Relaxed crystal structures

Ag4(AsO4)Cl (I-4), relaxed in r2SCAN+rVV10:
{"group": "I-4", "cell": {"a": 8.427, "c": 4.573}, "sites": [["As", "2a", 0, 0, 0], ["Cl", "2d", 0, 0.5, 0.75], ["Ag", "8g", 0.2219, 0.3485, 0.0406], ["O", "8g", 0.0534, 0.1563, 0.2129]]}

Ag3CrO4Cl (P4/nmm), relaxed in r2SCAN+rVV10:
{"group": "P4/nmm", "origin": 2, "cell": {"a": 7.312, "c": 5.22}, "sites": [["Cr", "2a", 0.75, 0.25, 0], ["Cl", "2c", 0.25, 0.25, 0.6399], ["Ag", "4e", 0, 0, 0.5], ["Ag", "2c", 0.25, 0.25, 0.1177], ["O", "8i", 0.25, 0.5683, 0.1898]]}

AgPb4O4Cl (P4/n), relaxed in r2SCAN+rVV10:
{"group": "P4/n", "origin": 2, "cell": {"a": 8.157, "c": 6.251}, "sites": [["Ag", "2c", 0.25, 0.25, 0.0873], ["Cl", "2c", 0.25, 0.25, 0.4943], ["Pb", "8g", 0.603, 0.437, 0.2357], ["O", "8g", 0.5069, 0.3412, 0.919]]}

Ag2MnO4Cl (P4/nmm), relaxed in r2SCAN+rVV10:
{"group": "P4/nmm", "origin": 2, "cell": {"a": 7.105, "c": 4.811}, "sites": [["Mn", "2a", 0.75, 0.25, 0], ["Cl", "2c", 0.25, 0.25, 0.6977], ["Ag", "4e", 0, 0, 0.5], ["O", "8i", 0.25, 0.5659, 0.1983]]}

AgHg2O2Cl (P6222), relaxed in r2SCAN+rVV10:
{"group": "P6_222", "cell": {"a": 6.641, "c": 9.246}, "sites": [["Hg", "6f", 0.5, 0, 0.3264], ["O", "6i", 0.1508, 0.3016, 0], ["Ag", "3b", 0, 0, 0.5], ["Cl", "3c", 0.5, 0, 0]]}

Ag3Bi2O6Cl (P-31m), relaxed in r2SCAN+rVV10:
{"group": "P-31m", "cell": {"a": 5.826, "c": 6.716}, "sites": [["Bi", "2c", "1/3", "2/3", 0], ["O", "6k", 0.4285, 0, 0.1875], ["Ag", "3g", 0.5, 0, 0.5], ["Cl", "1b", 0, 0, 0.5]]}

Ag4VO4Cl (I-4), relaxed in r2SCAN+rVV10:
{"group": "I-4", "cell": {"a": 8.373, "c": 4.562}, "sites": [["V", "2a", 0, 0, 0], ["Cl", "2d", 0, 0.5, 0.75], ["Ag", "8g", 0.2185, 0.3609, 0.085], ["O", "8g", 0.0739, 0.1501, 0.22]]}

Ag4(AsO4)Cl (P21), relaxed in r2SCAN+rVV10:
{"group": "P2_1", "cell": {"a": 12.496, "b": 4.793, "c": 5.181, "beta": 96.63}, "sites": [["As", "2a", 0.1886, 0, 0.7319], ["Ag", "2a", 0.1782, 0.5491, 0.2483], ["Ag", "2a", 0.3774, 0.9196, 0.3085], ["Ag", "2a", 0.3882, 0.4951, 0.7257], ["Ag", "2a", 0.0121, 1.0807, 0.188], ["O", "2a", 0.261, 0.1819, 0.5301], ["O", "2a", 0.2696, 0.7858, 0.9276], ["O", "2a", 0.1244, 0.2256, 0.9119], ["O", "2a", 0.0962, 0.8012, 0.5454], ["Cl", "2a", 0.4647, 0.4286, 0.2325]]}
